Relaxed structures: amorphous SiO2/HfO2 with an oxide layer of 75% Ac and 25% Ti

Each slab has the added oxide between SiO2 below and HfO2 above. Learned potentials melted, quenched and relaxed it. DFT then relaxed only its middle, for up to 12 steps.

A slab (Ac6Hf24O109Si24Ti2), relaxed in r2SCAN:
165
Lattice="10.5 0 0 0 10.5 0 0 0 30" pbc="T T F"
O 3.287 2.171 5.431
O 3.533 9.895 5.375
O 1.272 0.677 5.464
O 3.229 7.18 5.724
O 9.991 2.781 5.818
O 2.45 4.68 5.941
Si 2.821 0.724 5.978
O 5.011 3.895 6.118
O 9.232 0.253 6.167
Si 0.002 1.269 6.225
O 7.404 2.807 6.274
Si 3.462 3.5 6.338
Si 3.416 8.642 6.405
Si 2.376 6.126 6.636
Si 8.826 3.444 6.745
O 8.62 5.064 6.844
O 0.836 6.633 6.798
Si 6.089 3.212 7.122
O 1.993 8.897 7.201
O 4.726 8.61 7.338
O 7.237 9.408 7.292
O 6.768 6.92 7.538
Si 8.752 9.887 7.466
O 3.221 0.674 7.584
O 9.786 8.64 7.639
Si 0.744 7.982 7.728
O 0.48 1.343 7.784
O 5.498 1.942 7.944
O 3.233 3.182 7.937
Si 7.53 5.58 7.96
Si 6.188 8.374 7.956
O 6.457 4.384 8.173
O 3.021 6.167 8.15
O 9.069 2.975 8.287
Si 3.953 1.817 8.486
O 8.807 0.345 8.786
Si 9.789 1.639 8.845
O 1.139 7.583 9.3
O 8.034 5.748 9.548
O 6.18 8.539 9.515
Si 2.483 6.595 9.627
O 3.956 1.512 10.053
O 10.153 2.026 10.334
O 1.836 5.333 10.379
O 3.652 7.366 10.452
O 6.187 0.254 10.833
Si 7.184 5.332 10.948
O 5.685 5.967 10.881
Si 6.758 9.236 10.86
O 1.393 0.309 11.13
O 6.907 3.735 11.144
O 8.304 9.085 11.083
Si 4.788 0.886 11.313
Si 0.682 1.737 11.514
O 1.69 2.991 11.643
Si 4.873 7.167 11.573
Ac 9.842 7.419 11.62
Si 1.461 4.6 11.812
O 5.888 8.384 11.945
O 3.863 10.266 12.052
O 7.989 5.966 12.183
O 0 5.046 12.264
O 1.94 7.775 12.334
Ti 2.147 9.665 12.323
O 5.177 2.021 12.397
Si 6.384 3.142 12.581
O 10.387 1.554 12.929
O 2.549 5.172 12.853
O 4.265 7.008 13.088
O 0.152 9.36 13.111
O 7.64 2.616 13.427
O 5.649 4.327 13.402
Si 2.686 6.696 13.395
O 1.982 0.278 13.837
Si 0.307 0.29 13.869
Ac 8.974 4.675 14.422
O 2.067 6.965 14.831
O 9.024 7.096 14.998
O 0.801 4.286 15.082
Si 5.457 4.344 15.051
O 5.766 10.096 15.22
O 10.177 0.257 15.301
Ac 3.9 1.027 15.308
Ac 7.696 1.101 15.402
O 3.955 4.899 15.351
O 6.603 5.396 15.535
O 5.578 2.796 15.555
Ac 6.7 7.863 15.582
Ti 2.219 4.631 15.998
Ac 0.319 8.293 16.026
O 8.409 3.033 16.555
O 2.672 9.815 16.607
O 8.31 9.449 16.657
O 2.606 2.924 16.814
O 1.805 5.824 17.365
O 4.402 1.018 18.292
O 7.08 0.999 18.255
O 6.992 7.847 18.33
O 6.913 4.629 18.449
O 9.584 7.83 18.447
O 4.337 7.927 18.376
Hf 3.205 9.74 18.437
O 9.559 1.052 18.475
Hf 8.191 2.877 18.451
O 9.478 4.644 18.523
Hf 8.295 9.816 18.557
Hf 3.087 2.582 18.692
O 3.958 4.533 18.702
Hf 2.996 6.411 18.829
Hf 8.098 6.225 18.896
O 1.826 8.324 18.942
O 1.985 0.684 19.207
O 1.402 3.039 19.682
Hf 5.735 0.993 19.913
Hf 0.255 1.189 20.007
Hf 5.57 4.485 19.996
Hf 0.26 7.883 20.045
Hf 5.659 8.028 19.983
O 6.738 2.757 20.084
Hf 0.192 4.542 20.068
O 1.47 6.114 20.137
O 6.882 9.735 20.11
O 6.763 6.268 20.373
O 4.328 9.742 20.401
O 9.827 9.756 20.375
O 4.261 2.669 20.458
O 9.486 2.812 20.493
O 4.264 6.348 20.503
O 9.431 6.292 20.535
O 5.436 1.02 22.136
O 5.437 4.517 22.136
O 5.438 8.019 22.132
O 0.187 1.01 22.15
O 0.189 4.512 22.152
O 0.189 8.014 22.153
O 2.909 1.014 22.331
O 8.161 1.024 22.343
O 2.911 4.517 22.334
O 8.163 4.52 22.341
O 2.908 8.017 22.33
O 8.165 8.022 22.341
Hf 4.028 2.767 22.617
Hf 9.279 2.77 22.637
Hf 4.027 6.269 22.617
Hf 9.28 6.27 22.637
Hf 4.027 9.767 22.615
Hf 9.279 9.773 22.635
Hf 1.447 1.013 23.73
Hf 6.688 1.022 23.724
Hf 1.448 4.514 23.732
Hf 6.689 4.521 23.724
Hf 1.447 8.015 23.732
Hf 6.689 8.022 23.721
O 0.157 2.764 24.105
O 2.599 2.764 24.149
O 5.398 2.774 24.093
O 0.152 6.263 24.11
O 2.595 6.268 24.149
O 5.396 6.274 24.091
O 0.152 9.771 24.109
O 2.596 9.762 24.149
O 5.397 9.772 24.089
O 7.84 2.773 24.159
O 7.837 6.272 24.154
O 7.837 9.773 24.155

A slab (Ac6Hf24O109Si24Ti2), relaxed in r2SCAN:
165
Lattice="10.5 0 0 0 10.5 0 0 0 29" pbc="T T F"
O 6.418 1.572 5.037
O 4.098 6.416 5.038
O 6.151 4.342 5.062
O 1.29 6.825 5.082
O 8.534 3.008 5.209
O 9.166 7.465 5.182
O 7.341 9.453 5.343
O 0.769 2.7 5.608
Si 6.956 3.012 5.606
O 6.619 6.899 5.614
O 4.811 10.078 5.602
O 10.021 4.987 5.671
Si 5.498 5.743 5.67
Si 6.309 0.128 5.796
Si 10.364 6.546 5.812
Si 2.75 7.057 5.777
Si 7.791 7.989 5.896
Si 9.867 3.431 6.017
O 2.774 8.665 6.008
O 2.642 0.963 6.066
Si 3.431 10.082 6.43
Si 2.055 2.389 6.565
O 3.116 3.634 6.585
O 6.863 2.955 7.239
O 5.06 5.32 7.176
O 2.64 6.227 7.17
O 6.517 0.387 7.381
O 10.346 6.828 7.423
Si 3.524 4.917 7.529
O 8.091 8.083 7.504
O 9.66 3.035 7.592
O 3.594 10.123 8.037
O 1.585 2.335 8.123
Si 6.589 1.735 8.266
Si 9.029 7.041 8.343
O 8.13 5.674 8.517
Si 0.213 2.945 8.835
O 3.555 4.399 9.06
O 5.171 2.077 9.154
O 7.712 1.52 9.331
O 0.217 4.412 9.623
Si 3.226 9.698 9.567
O 6.174 4.343 9.728
O 6.37 6.964 9.713
O 10.252 1.754 9.818
Si 4.761 3.661 9.797
O 9.777 7.1 9.795
Si 7.193 5.591 9.859
O 1.796 9.161 9.882
O 4.549 8.849 10.008
Si 0.237 5.887 10.421
O 3.351 0.597 10.49
Si 8.812 1.336 10.485
O 1.782 6.282 10.537
Si 4.674 1.411 10.833
Si 5.348 7.677 10.761
O 4.306 2.984 11.193
O 4.29 6.498 11.163
O 8.876 10.401 11.171
O 7.844 5.32 11.334
O 5.838 0.768 11.604
O 8.479 2.456 11.595
Si 2.77 6.512 11.819
O 10.223 5.925 11.972
O 6.205 8.017 12.044
Ac 0.719 9.808 12.006
O 2.457 7.909 12.575
Si 8.858 5.339 12.662
O 0.324 1.769 12.817
O 2.899 5.292 12.846
Si 9.36 2.395 12.977
Ac 7.166 9.895 13.085
O 9.541 3.983 13.303
O 9.429 8.835 13.602
Ac 5.419 5.796 13.805
O 8.032 5.911 13.903
O 8.417 1.685 14.058
Ac 1.748 3.656 14.222
O 1.767 9.967 14.207
O 4.844 7.961 14.446
Hf 2.965 8.347 14.656
O 3.261 1.574 15.005
O 5.938 2.244 15.238
O 3.974 4.018 15.405
O 2.017 6.851 15.368
Ti 9.295 8.648 15.352
O 7.962 10.213 15.52
Si 4.406 2.482 15.722
O 6.193 5.394 15.936
O 9.842 6.971 15.943
O 7.534 7.851 15.854
Hf 1.813 0.383 15.973
Hf 7.756 1.776 15.986
O 0.673 2.051 15.962
O 8.571 3.691 16.284
O 1.04 4.545 16.289
Hf 8.084 5.739 16.25
O 0.006 9.752 16.32
O 3.081 9.368 16.451
Ti 6.974 9.287 16.961
Hf 1.085 6.399 17.07
O 6.496 0.678 17.27
O 4.243 2.221 17.356
Hf 10.43 3.273 17.373
O 9.134 1.523 17.727
Ac 4.825 4.928 18.025
O 9.901 5.322 18.039
O 2.879 6.294 18
O 5.685 8.777 18.104
O 7.225 5.778 18.184
O 8.291 9.059 18.201
O 1.606 0.347 18.337
O 0.78 8.062 18.43
Hf 10.323 9.751 18.359
Ac 3.264 8.563 18.85
Hf 5.428 1.375 18.874
O 1.24 3.109 18.864
O 6.739 2.842 19.029
Hf 8.559 5.345 19.503
Hf 8.309 1.671 19.593
Hf 2.475 1.872 19.624
O 4.094 3.064 19.797
O 6.797 0.138 19.885
O 3.978 0.306 19.885
Hf 6.923 8.482 19.852
O 9.248 3.45 20.009
O 9.649 0.154 20.059
O 5.287 7.23 20.051
O 8.739 7.201 20.074
O 2.862 1.816 21.669
O 8.112 1.815 21.672
O 2.862 5.318 21.669
O 8.112 5.316 21.671
O 2.863 8.816 21.669
O 8.112 8.814 21.671
O 0.139 1.813 21.871
O 5.391 1.815 21.867
O 0.14 5.312 21.87
O 5.391 5.314 21.866
O 0.14 8.813 21.868
O 5.39 8.815 21.866
Hf 4.279 0.066 22.153
Hf 9.529 0.061 22.156
Hf 4.279 3.565 22.152
Hf 9.528 3.562 22.157
Hf 4.278 7.065 22.151
Hf 9.527 7.062 22.157
Hf 1.615 1.812 23.256
Hf 6.864 1.813 23.257
Hf 1.615 5.312 23.256
Hf 6.865 5.314 23.257
Hf 1.616 8.811 23.255
Hf 6.863 8.814 23.256
O 2.912 0.064 23.626
O 8.161 0.063 23.629
O 2.91 3.564 23.625
O 8.16 3.565 23.63
O 2.912 7.065 23.628
O 8.161 7.065 23.631
O 0.47 0.061 23.682
O 5.719 0.065 23.678
O 0.47 3.562 23.684
O 5.719 3.566 23.68
O 0.471 7.062 23.681
O 5.72 7.065 23.678

A slab (Ac6Hf24O109Si24Ti2), relaxed in r2SCAN:
165
Lattice="10.5 0 0 0 10.5 0 0 0 30" pbc="T T F"
O 2.559 4.74 5.396
O 4.433 6.752 5.41
O 5.259 4.156 5.466
O 10.474 4.151 5.733
Si 4.066 5.213 5.844
O 2.59 8.597 5.843
O 5.133 9.379 5.906
O 5.955 1.586 5.951
O 7.864 3.404 6.144
O 10.284 9.016 6.121
Si 4.122 8.143 6.249
Si 6.244 3.152 6.33
Si 1.242 4.993 6.348
O 0.971 6.608 6.379
O 7.634 10.082 6.407
Si 6.064 0.06 6.564
Si 1.165 8.214 6.551
Si 9.262 3.897 6.808
Si 8.955 9.348 7.047
O 3.843 5.244 7.443
O 9.126 5.378 7.45
O 8.441 7.936 7.62
O 4.256 7.725 7.847
O 5.896 3.523 7.876
O 1.379 4.453 7.9
O 9.848 2.943 8.023
O 5.434 0.229 8.064
O 1.408 8.662 8.084
O 6.817 6.023 8.224
Si 8.358 6.497 8.3
O 9.446 10.3 8.261
Si 3.867 6.323 8.637
O 2.918 0.935 8.864
Si 6.134 4.733 8.938
Si 0.545 3.571 8.997
Si 4.304 0.129 9.234
O 2.597 6.76 9.498
Si 2.2 8.384 9.489
O 4.848 5.5 9.7
O 3.623 9.222 9.674
Si 9.377 0.39 9.776
O 1.512 2.747 9.931
O 8.69 6.363 9.895
O 8.769 1.909 9.956
O 0.074 4.692 10.031
Si 1.883 1.198 10.093
O 6.881 3.921 10.09
O 0.453 0.492 10.193
O 5.023 0.874 10.495
O 8.481 9.961 10.733
O 1.307 8.599 10.757
Si 7.841 2.874 10.906
Si 9.454 5.362 10.978
O 2.681 1.187 11.513
O 4.209 3.308 11.458
O 8.765 3.999 11.633
Si 4.294 1.706 11.726
O 7.078 1.859 11.871
Ti 7.135 10.421 11.944
Ti 4.308 5.146 12.017
O 5.728 9.208 12.036
O 10.06 6.134 12.205
O 4.163 7.104 12.198
Ac 1.487 7.324 12.65
O 2.679 5.077 12.696
Si 4.78 8.374 13.031
O 4.696 1.337 13.214
Ac 1.522 3.027 13.222
O 5.566 4.927 13.269
O 3.43 9.298 13.453
O 7.707 10.287 13.533
O 1.597 0.849 14.206
O 5.453 7.973 14.43
O 7.382 3.453 14.54
Si 2.353 9.961 14.503
O 1.232 8.781 14.646
Si 6.109 4.48 14.743
O 10.125 3.369 14.782
Ac 6.208 0.915 15.069
Si 8.662 3.083 15.47
O 4.991 3.526 15.453
O 2.112 3.989 15.452
O 8.51 1.488 15.64
O 6.594 5.656 15.674
O 10.388 6.267 16.09
O 2.859 10.098 16.058
Hf 5.901 7.44 16.328
O 7.906 7.794 16.405
Ac 10.473 0.393 16.475
Hf 0.467 4.288 16.544
O 4.124 6.192 16.507
O 5.301 9.441 16.693
Hf 3.697 4.192 16.845
Ac 2.098 7.543 16.759
O 8.873 3.865 16.881
Si 9.332 7.263 16.913
O 10.261 8.567 17.264
Hf 4.11 0.279 17.621
O 5.666 1.666 17.594
O 3.147 2.174 17.617
O 0.593 2.623 17.735
O 1.905 5.153 17.816
O 9.085 0.941 18.346
O 9.105 6.404 18.316
O 4.535 4.196 18.701
O 5.627 7.258 18.717
O 2.322 10.431 18.79
O 2.057 7.524 19.128
Hf 1.982 2.069 19.322
O 5.225 10.407 19.299
Hf 5.67 2.097 19.529
Ac 9.18 3.336 19.456
O 6.806 3.788 19.752
Hf 5.628 5.456 19.838
Hf 2.017 5.577 19.893
O 7.764 8.966 19.929
Hf 9.049 0.027 20.019
O 1.213 3.755 19.994
Hf 9.091 7.369 20.021
Hf 5.665 8.738 20.152
O 10.405 8.957 20.216
Hf 1.998 9.141 20.273
O 3.798 1.894 20.381
O 0.318 1.223 20.456
O 7.427 1.318 20.493
O 3.856 6.034 20.582
O 0.252 6.304 20.577
O 7.324 6.483 20.587
O 3.822 8.711 20.808
O 2.084 5.102 22.161
O 5.586 5.102 22.162
O 9.087 5.102 22.16
O 2.086 10.351 22.163
O 5.584 10.352 22.163
O 9.088 10.351 22.163
O 2.086 2.377 22.355
O 5.586 2.377 22.357
O 9.083 2.377 22.355
O 2.085 7.629 22.353
O 5.586 7.628 22.356
O 9.085 7.628 22.355
Hf 0.334 1.262 22.645
Hf 3.835 1.262 22.646
Hf 7.334 1.263 22.646
Hf 0.334 6.513 22.643
Hf 3.835 6.513 22.644
Hf 7.335 6.513 22.644
Hf 2.086 3.848 23.744
Hf 5.586 3.849 23.745
Hf 9.085 3.849 23.744
Hf 2.086 9.098 23.745
Hf 5.586 9.099 23.746
Hf 9.086 9.098 23.746
O 0.334 5.143 24.118
O 3.834 5.143 24.118
O 7.337 5.142 24.118
O 0.336 10.393 24.12
O 3.835 10.392 24.121
O 7.335 10.391 24.12
O 0.334 2.701 24.168
O 3.835 2.701 24.171
O 7.335 2.7 24.173
O 0.336 7.95 24.169
O 3.834 7.951 24.17
O 7.336 7.95 24.172

A slab (Ac6Hf24O109Si24Ti2), relaxed in r2SCAN:
165
Lattice="10.5 0 0 0 10.5 0 0 0 30" pbc="T T F"
O 8.712 0.802 5.455
O 3.571 0.845 5.622
O 0.924 1.578 5.569
O 3.072 6.178 5.61
O 9.361 3.34 5.697
O 2.744 3.464 5.71
O 8.337 8.736 5.896
O 6.132 10.405 5.853
Si 9.87 1.815 6.034
O 0.664 5.128 6.018
Si 2.43 1.911 6.138
O 8.807 6.131 6.106
O 4.128 8.732 6.08
Si 7.721 10.218 6.198
Si 2.249 4.91 6.259
Si 9.651 4.77 6.44
Si 4.583 10.281 6.379
Si 3.612 7.319 6.667
Si 8.448 7.494 6.936
O 4.711 6.505 7.545
O 9.931 1.533 7.638
O 7.008 7.413 7.63
O 2.352 7.602 7.676
O 2.51 1.845 7.766
O 7.852 10.403 7.811
O 2.392 4.998 7.883
O 4.439 0.126 7.982
O 9.295 4.494 8.013
O 9.434 7.773 8.214
O 7.606 2.42 8.306
O 6.715 4.896 8.395
Si 6.062 6.389 8.405
Si 8.604 1.15 8.491
Si 2.115 6.365 8.715
Si 3.667 1.329 8.784
Si 7.96 3.932 8.765
O 4.771 2.489 9.16
O 0.666 6.326 9.313
Si 10.073 7.448 9.628
O 2.719 0.811 9.968
O 3.09 6.427 9.989
O 5.888 6.634 10.012
O 8.845 0.95 10.078
O 0.316 8.755 10.292
O 8.199 4.19 10.36
O 9.096 6.62 10.603
Si 5.222 2.564 10.794
O 5.147 4.184 11.035
O 6.614 1.838 11.112
O 0.182 4.409 11.177
Si 9.234 5.087 11.229
Si 5.514 5.732 11.298
Si 2.594 1.204 11.524
Si 8.172 1.384 11.564
Si 2.821 6.394 11.571
Si 1.027 8.961 11.75
O 4.107 1.806 11.768
O 1.615 2.375 12.057
O 4.337 6.556 12.127
O 1.882 7.602 12.068
O 1.959 10.262 12.059
O 2.429 4.962 12.18
Si 1.159 3.91 12.372
O 8.083 10.379 12.373
O 8.925 2.406 12.457
O 6.523 5.675 12.539
O 9.024 5.496 12.808
O 10.318 8.826 12.819
O 7.828 7.861 13.034
Si 8.772 9.188 13.192
Si 7.726 6.277 13.412
O 0.659 4.207 13.864
O 4.643 0.214 14.541
O 5.806 3.162 14.55
O 3.223 3.329 14.674
Ac 4.396 5.392 14.652
O 8.862 9.291 14.817
O 0.787 0.267 14.917
O 7.582 5.936 14.951
Ac 0.2 6.514 14.956
Ti 4.473 1.956 15.138
O 2.432 6.968 15.123
Ac 1.215 2.658 15.719
Ac 6.655 9.991 15.763
Ac 2.862 9.485 15.959
Ac 7.443 3.517 16.131
Ti 10.048 10.351 16.077
O 8.748 1.133 16.156
O 3.165 1.392 16.371
O 5.766 1.575 16.645
O 10.265 4.765 16.64
O 5.017 8.476 16.666
O 5.255 4.853 16.769
O 0.153 8.547 16.837
O 0.668 0.761 17.43
O 6.465 10.066 18.367
O 8.95 3.072 18.548
O 6.378 3.251 18.521
O 8.918 6.63 18.512
O 3.835 10.161 18.536
Hf 5.213 1.438 18.576
O 3.859 3.074 18.632
Hf 10.092 4.871 18.609
O 6.287 6.637 18.579
O 3.749 6.717 18.587
Hf 5.067 4.936 18.69
Hf 5.186 8.35 18.665
Hf 10.215 8.2 18.791
O 9.262 10.088 18.762
Hf 10.27 1.51 18.992
O 0.98 3.395 18.995
O 0.892 6.303 19.172
O 1.433 8.674 19.729
Hf 2.598 2.987 20.125
Hf 7.609 6.626 20.136
Hf 2.559 6.804 20.12
Hf 7.693 10.113 20.093
O 1.358 1.198 20.188
O 6.541 1.357 20.167
Hf 7.605 3.173 20.15
Hf 2.696 10.171 20.174
O 6.561 8.425 20.315
O 6.438 4.895 20.393
O 3.445 4.898 20.508
O 9.046 4.859 20.535
O 3.88 1.384 20.602
O 9.023 1.41 20.648
O 9.095 8.293 20.598
O 3.845 8.413 20.609
O 2.63 3.123 22.261
O 7.884 3.141 22.26
O 2.635 6.612 22.266
O 7.887 6.64 22.259
O 2.629 10.135 22.27
O 7.881 10.129 22.268
O 5.159 3.132 22.448
O 5.16 6.628 22.45
O 10.407 3.134 22.462
O 10.414 6.635 22.459
O 5.154 10.133 22.464
O 10.408 10.131 22.474
Hf 4.039 4.878 22.744
Hf 9.294 4.886 22.746
Hf 4.046 8.377 22.748
Hf 4.038 1.383 22.75
Hf 9.295 1.384 22.753
Hf 9.294 8.381 22.757
Hf 1.378 3.13 23.849
Hf 6.623 3.136 23.84
Hf 6.628 6.631 23.841
Hf 6.626 10.133 23.849
Hf 1.378 6.626 23.851
Hf 1.379 10.13 23.858
O 2.668 1.383 24.226
O 7.914 1.39 24.215
O 2.668 4.869 24.221
O 7.915 4.89 24.211
O 2.67 8.373 24.215
O 7.918 8.382 24.224
O 0.228 1.384 24.283
O 5.476 1.389 24.273
O 0.225 4.884 24.278
O 5.473 4.883 24.27
O 0.23 8.376 24.288
O 5.479 8.379 24.272

A slab (Ac6Hf24O109Si24Ti2), relaxed in r2SCAN:
165
Lattice="10.5 0 0 0 10.5 0 0 0 30" pbc="T T F"
O 4.519 5.859 5.37
O 6.736 7.377 5.508
O 4.384 8.617 5.471
O 4.951 3.143 5.704
O 8.844 5.83 5.847
O 5.227 0.574 5.906
Si 5.155 7.275 5.892
O 8.979 3.137 6.046
O 2.621 10.382 6.158
O 0.638 4.596 6.303
Si 4.517 4.554 6.361
Si 8.043 7.101 6.443
Si 4.161 9.939 6.378
O 9.036 8.365 6.505
O 8.569 0.456 6.552
O 1.422 2.11 6.613
Si 9.541 4.578 6.562
Si 5.426 1.963 6.721
Si 8.461 1.982 7.068
O 3.075 4.313 7.054
Si 1.598 0.597 7.194
Si 1.624 3.633 7.168
O 6.899 2.22 7.287
Si 9.264 9.726 7.342
O 0.322 10.137 7.386
O 5.689 4.797 7.467
O 5.017 7.252 7.519
O 7.51 6.721 7.941
O 4.37 9.854 8.017
O 4.508 1.939 8.075
O 9.303 4.631 8.196
Si 6.006 6.187 8.24
O 9.339 2.092 8.449
O 2.257 0.732 8.672
O 1.1 3.578 8.721
O 8.564 9.489 8.809
Si 3.866 0.668 8.858
Si 10.008 3.449 9.081
O 5.732 6.187 9.813
O 10.399 0.224 10.253
Si 9.151 9.682 10.312
O 4.26 0.628 10.389
O 1.779 8.71 10.622
O 9.813 3.351 10.667
O 9.665 8.214 10.819
O 4.947 8.629 11.068
Ti 1.496 0.112 11.165
Si 5.344 7.059 11.201
O 8.009 10.18 11.315
Ac 5.411 3.625 11.379
O 1.744 1.907 11.559
O 8.008 4.75 11.602
Si 0.588 8.253 11.604
O 7.575 2.211 11.745
Si 4.546 10.096 11.69
O 4.267 6.044 11.8
Si 8.823 3.345 11.981
O 6.727 7.048 12.07
O 5.786 0.363 12.387
Si 7.397 0.667 12.444
O 0.561 9.687 12.494
O 3.187 10.126 12.516
O 0.65 6.989 12.63
O 3.838 2.882 12.771
Si 7.425 5.751 12.775
Si 2.23 2.661 12.935
O 6.253 4.81 13.361
O 9.337 3.209 13.463
O 1.803 4.156 13.501
O 8.655 6.275 13.683
O 7.93 0.652 13.921
Si 10.176 6.908 13.964
O 1.552 1.814 14.15
Ac 3.916 5.678 14.242
O 9.968 8.349 14.603
Ac 1.604 9.741 14.757
O 0.184 5.969 15.191
Ti 1.352 3.552 15.345
O 2.668 7.589 15.381
Ac 8.726 2.025 15.732
O 6.228 6.341 15.782
O 4.803 4.096 15.924
O 2.399 4.896 16.04
O 2.417 2.364 16.377
O 0.344 0.593 16.547
O 10.461 3.539 16.512
Si 6 4.93 16.525
Ac 8.57 6.643 16.513
O 7.388 4.072 16.68
Hf 1.615 6.668 16.761
O 2.861 10.44 17.131
Si 1.732 1.124 17.197
O 0.138 7.935 17.298
Ac 3.528 3.741 18.17
O 5.671 5.212 18.157
O 1.394 5.176 18.427
O 2.58 7.399 18.371
O 1.464 1.978 18.607
O 8.758 2.569 18.636
O 8.866 5.15 18.606
O 8.548 10.342 18.586
O 5.324 10.393 18.634
O 5.579 2.555 18.672
O 8.417 7.788 18.693
O 5.301 7.896 18.74
Hf 3.58 9.213 18.817
Hf 10.207 9.139 18.911
Hf 7.113 3.838 18.976
Hf 10.428 3.858 18.997
O 1.589 9.767 19.137
Hf 6.882 9.219 19.209
O 3.57 5.346 20.149
Hf 1.889 6.436 20.147
Hf 8.688 1.248 20.242
Hf 5.197 1.305 20.223
Hf 5.226 6.515 20.189
Hf 8.768 6.445 20.254
O 3.557 0.022 20.392
Hf 1.713 0.953 20.383
O 6.968 5.355 20.367
O 10.296 0.086 20.51
O 0.02 5.302 20.496
O 10.457 7.839 20.473
O 6.958 0.133 20.618
O 3.445 2.492 20.605
O 10.487 2.631 20.655
O 7.079 2.681 20.707
O 3.47 7.871 20.671
O 6.967 7.88 20.744
O 1.74 1.484 22.35
O 1.737 6.74 22.325
O 5.23 6.736 22.329
O 8.729 6.737 22.326
O 5.233 1.482 22.351
O 8.727 1.482 22.352
O 1.737 4.011 22.535
O 5.232 4.008 22.545
O 8.733 4.008 22.54
O 1.739 9.267 22.523
O 5.242 9.265 22.526
O 8.737 9.266 22.524
Hf 3.484 2.893 22.837
Hf 6.982 2.894 22.838
Hf 10.485 2.896 22.832
Hf 3.489 8.148 22.805
Hf 6.987 8.147 22.807
Hf 10.488 8.151 22.803
Hf 1.74 0.227 23.927
Hf 5.24 0.226 23.93
Hf 8.737 0.226 23.929
Hf 1.736 5.489 23.914
Hf 5.233 5.489 23.921
Hf 8.734 5.488 23.916
O 3.486 1.52 24.311
O 6.982 1.523 24.313
O 10.487 1.522 24.302
O 10.487 4.341 24.35
O 3.482 6.78 24.282
O 6.982 6.781 24.284
O 10.484 6.78 24.275
O 3.49 9.577 24.341
O 6.991 9.578 24.346
O 10.489 9.578 24.341
O 3.481 4.338 24.357
O 6.985 4.341 24.356
